Relaxed structures: In0.75Al0.25As/In0.1875Al0.8125As0.375Sb0.625 on In0.75Al0.25As(001)

Each layer is strained to the substrate's lattice, and an alloy is one quasirandom cell.

A superlattice of the two layers (Al25As33In23Sb15), relaxed in r2SCAN:
96
Lattice="8.4584 0 0 0 8.4584 0 0 0 36.2304" pbc="T T T"
In -0.001 4.237 0.684
Al 4.221 4.238 0.705
In 4.196 8.444 0.705
In 0.037 8.446 0.771
As 6.233 4.236 2.132
As 2.219 4.248 2.155
As 6.318 8.451 2.229
As 2.144 8.438 2.308
In 6.279 2.135 3.729
In 6.282 6.322 3.749
In 2.18 2.15 3.755
In 2.18 6.305 3.818
As 8.451 2.13 5.185
As 8.433 6.331 5.239
As 4.238 2.12 5.398
As 4.263 6.339 5.448
In 8.43 0.024 6.748
Al 4.251 4.209 6.749
Al 4.248 0.021 6.754
In 8.426 4.208 6.753
As 2.223 0.002 8.148
As 2.218 4.227 8.115
As 6.224 0.104 8.242
As 6.231 4.126 8.213
In 2.178 2.134 9.683
Al 6.283 2.138 9.675
In 2.185 6.324 9.678
In 6.281 6.325 9.67
As 8.355 2.135 11.02
As 0 6.329 11.116
As 4.34 2.221 11.214
As 4.238 6.242 11.312
In 8.426 0.029 12.585
In 4.266 0.027 12.687
Al 4.253 4.207 12.703
In 8.438 4.205 12.652
As 2.081 0.025 14.115
As 2.206 4.203 14.101
As 6.385 0.006 14.213
As 6.255 4.223 14.156
In 2.112 6.358 15.635
In 2.11 2.102 15.689
In 6.354 2.124 15.743
In 6.354 6.334 15.729
As 4.199 6.458 17.223
As 4.21 2.003 17.252
As 0.027 2.126 17.297
As 0.038 6.335 17.267
Al 0.092 4.239 18.601
In 4.152 4.239 18.638
Al 0.02 8.451 18.602
Al 4.209 8.451 18.668
As 6.378 8.444 19.973
As 2.077 8.456 20.014
As 1.999 4.237 20.141
Sb 6.449 4.247 20.182
Al 2.052 2.087 21.414
Al 2.053 6.378 21.427
Al 6.39 1.941 21.487
Al 6.392 6.525 21.54
Sb 4.205 1.988 22.929
Sb 4.188 6.482 22.971
Sb 0.01 2.07 23.109
Sb 0.033 6.398 23.153
In 4.271 4.22 24.544
Al 4.126 0.026 24.677
Al 8.429 4.216 24.665
Al 0.114 0.026 24.769
As 2.153 0.102 26.137
Sb 6.318 0.002 26.201
Sb 2.083 4.133 26.228
Sb 6.38 4.234 26.342
Al 2.203 1.965 27.734
In 2.173 6.473 27.726
Al 6.255 2.063 27.849
Al 6.254 6.398 27.857
As 4.193 1.965 29.207
Sb 0.04 2.039 29.297
As 4.275 6.478 29.294
Sb 8.407 6.398 29.393
In 4.157 4.203 30.64
Al 4.231 0.013 30.758
Al 0.127 4.196 30.811
Al 8.457 0.019 30.995
As 2.181 0.003 32.232
As 6.277 0.021 32.245
As 2.084 4.221 32.273
Sb 6.405 4.203 32.275
Al 2.145 2.106 33.611
Al 2.143 6.348 33.596
Al 6.307 1.999 33.73
Al 6.309 6.454 33.679
Sb 0.03 2.068 35.187
Sb 4.204 6.264 35.243
Sb 0.02 6.386 35.158
Sb 4.192 2.188 35.276
